Relaxed structures: Fm-3m RbF(100) on Fm-3m BaO(100)

5 cells of RbF(100) on 5 of BaO(100), with [03-1] along [01-3]; the film is strained by −1.3% and −1.3% in the plane and +0.8% along its normal. The learned potential PET-MAD placed the film on the substrate, for up to three pairs of terminations. DFT then relaxed up to 6 Å on each side of the interface, with the rest of the substrate held and the rest of the film rigid, and the same atoms of each slab alone.

The interface (35 Ba, 35 F, 35 O and 35 Rb atoms), relaxed in r2SCAN+rVV10:
140
Lattice="3.9007 7.8013 0 -7.8013 3.9007 0 0 0 50.4" pbc="T T F"
Ba -3.901 3.9 6.895
Ba 0 3.9 6.895
Ba -3.901 7.8 6.895
Ba -0.001 7.8 6.895
Ba 3.9 7.8 6.895
O -1.955 1.942 7.033
O -5.856 5.843 7.033
O -1.955 5.843 7.033
O 1.946 5.843 7.033
O -1.955 9.743 7.033
O -0.007 0.004 9.567
Ba -1.947 1.954 9.625
O -3.908 3.905 9.567
O -0.007 3.905 9.567
Ba -5.848 5.855 9.625
Ba -1.947 5.855 9.625
Ba 1.953 5.855 9.625
O -3.908 7.806 9.567
O -0.007 7.806 9.567
Ba -1.947 9.755 9.625
Ba 0 0 12.405
O -1.95 1.95 12.405
Ba -3.901 3.901 12.405
Ba 0 3.901 12.405
O -5.851 5.851 12.405
O -1.95 5.851 12.405
O 1.95 5.851 12.405
Ba -3.901 7.801 12.405
Ba 0 7.801 12.405
O -1.95 9.752 12.405
O 0 0 15.163
Ba -1.95 1.95 15.163
O -3.901 3.901 15.163
O 0 3.901 15.163
Ba -5.851 5.851 15.163
Ba -1.95 5.851 15.163
Ba 1.95 5.851 15.163
O -3.901 7.801 15.163
O 0 7.801 15.163
Ba -1.95 9.752 15.163
Ba 0 0 17.922
O -1.95 1.95 17.922
Ba -3.901 3.901 17.922
Ba 0 3.901 17.922
O -5.851 5.851 17.922
O -1.95 5.851 17.922
O 1.95 5.851 17.922
Ba -3.901 7.801 17.922
Ba 0 7.801 17.922
O -1.95 9.752 17.922
Ba -1.972 1.982 20.688
Ba -1.958 5.845 20.743
Ba 1.926 5.822 20.683
Ba -5.817 5.866 20.693
Ba -1.929 9.724 20.685
O -3.922 3.896 20.76
O 0.004 3.877 20.774
O -3.902 7.825 20.759
O 0.025 7.802 20.771
O 3.897 7.8 20.763
O -1.931 2.008 23.316
O -5.802 5.846 23.313
O -1.939 5.885 23.297
O 1.923 5.873 23.313
Ba 3.889 7.8 23.293
O -1.96 9.737 23.307
Ba 0.065 7.778 23.439
Ba -0.004 3.832 23.459
Ba -3.976 3.9 23.484
Ba -3.878 7.871 23.47
F 0.462 2.753 26.547
F -4.916 3.509 26.5
Rb 0.923 5.485 26.541
F -4.171 8.893 26.503
Rb -2.201 3.05 26.553
Rb -4.623 6.177 26.563
F 1.231 8.145 26.564
Rb -1.505 8.587 26.563
Rb -7.682 3.873 26.723
F -1.847 5.823 26.806
Rb 0.479 2.717 29.402
F -2.238 3.049 29.407
Rb -4.936 3.478 29.396
F -7.693 3.853 29.407
F 0.916 5.42 29.401
Rb -1.845 5.81 29.441
F -4.61 6.195 29.398
Rb 1.246 8.139 29.399
F -1.466 8.575 29.398
Rb -4.182 8.9 29.393
F 0.496 2.687 32.22
Rb -2.235 3.077 32.22
F -4.965 3.467 32.22
Rb -7.696 3.857 32.22
Rb 0.886 5.417 32.22
F -1.845 5.807 32.22
Rb -4.575 6.197 32.22
F 1.276 8.148 32.22
Rb -1.455 8.538 32.22
F -4.185 8.928 32.22
Rb 0.496 2.687 35.036
F -2.235 3.077 35.036
Rb -4.965 3.467 35.036
F -7.696 3.857 35.036
F 0.886 5.417 35.036
Rb -1.845 5.807 35.036
F -4.575 6.197 35.036
Rb 1.276 8.148 35.036
F -1.455 8.538 35.036
Rb -4.185 8.928 35.036
F 0.496 2.687 37.852
Rb -2.235 3.077 37.852
F -4.965 3.467 37.852
Rb -7.696 3.857 37.852
Rb 0.886 5.417 37.852
F -1.845 5.807 37.852
Rb -4.575 6.197 37.852
F 1.276 8.148 37.852
Rb -1.455 8.538 37.852
F -4.185 8.928 37.852
Rb 0.503 2.694 40.663
F -2.233 3.082 40.696
Rb -4.958 3.474 40.663
F -7.694 3.863 40.696
F 0.887 5.423 40.696
Rb -1.837 5.815 40.663
F -4.574 6.203 40.696
Rb 1.283 8.155 40.663
F -1.453 8.543 40.696
Rb -4.178 8.935 40.663
F 0.493 2.687 43.431
F -4.968 3.467 43.431
F -1.848 5.807 43.431
F 1.273 8.148 43.431
F -4.188 8.928 43.431
Rb -2.236 3.078 43.49
Rb -7.697 3.858 43.49
Rb 0.884 5.418 43.49
Rb -4.577 6.198 43.49
Rb -1.456 8.539 43.49

The strained slab of Fm-3m RbF(100) alone (35 F and 35 Rb atoms), relaxed in r2SCAN+rVV10:
70
Lattice="3.9007 7.8013 0 -7.8013 3.9007 0 0 0 30.24" pbc="T T F"
F 0.497 2.681 6.724
Rb -2.233 3.072 6.665
F -4.964 3.461 6.724
Rb -7.694 3.852 6.665
Rb 0.888 5.412 6.665
F -1.844 5.802 6.724
Rb -4.573 6.192 6.665
F 1.277 8.142 6.724
Rb -1.452 8.533 6.665
F -4.184 8.922 6.724
Rb 0.499 2.681 9.495
F -2.234 3.072 9.465
Rb -4.962 3.462 9.495
F -7.695 3.852 9.465
F 0.887 5.412 9.465
Rb -1.842 5.802 9.495
F -4.574 6.192 9.465
Rb 1.279 8.142 9.495
F -1.454 8.533 9.465
Rb -4.182 8.922 9.495
F 0.5 2.681 12.305
Rb -2.231 3.071 12.305
F -4.961 3.461 12.305
Rb -7.692 3.851 12.305
Rb 0.89 5.411 12.305
F -1.841 5.801 12.305
Rb -4.571 6.191 12.305
F 1.28 8.142 12.305
Rb -1.451 8.532 12.305
F -4.181 8.922 12.305
Rb 0.5 2.681 15.121
F -2.231 3.071 15.121
Rb -4.961 3.461 15.121
F -7.692 3.851 15.121
F 0.89 5.411 15.121
Rb -1.841 5.801 15.121
F -4.571 6.191 15.121
Rb 1.28 8.142 15.121
F -1.451 8.532 15.121
Rb -4.181 8.922 15.121
F 0.5 2.681 17.937
Rb -2.231 3.071 17.937
F -4.961 3.461 17.937
Rb -7.692 3.851 17.937
Rb 0.89 5.411 17.937
F -1.841 5.801 17.937
Rb -4.571 6.191 17.937
F 1.28 8.142 17.937
Rb -1.451 8.532 17.937
F -4.181 8.922 17.937
Rb 0.507 2.688 20.748
Rb -4.954 3.468 20.748
Rb -1.833 5.809 20.748
Rb 1.287 8.149 20.748
Rb -4.174 8.929 20.748
F -2.229 3.076 20.781
F -7.69 3.857 20.781
F 0.891 5.417 20.781
F -4.57 6.197 20.781
F -1.449 8.537 20.781
F 0.497 2.681 23.516
F -4.964 3.461 23.516
F -1.844 5.801 23.516
F 1.277 8.142 23.516
F -4.184 8.922 23.516
Rb -2.232 3.072 23.575
Rb -7.693 3.852 23.575
Rb 0.888 5.412 23.575
Rb -4.573 6.192 23.575
Rb -1.452 8.533 23.575
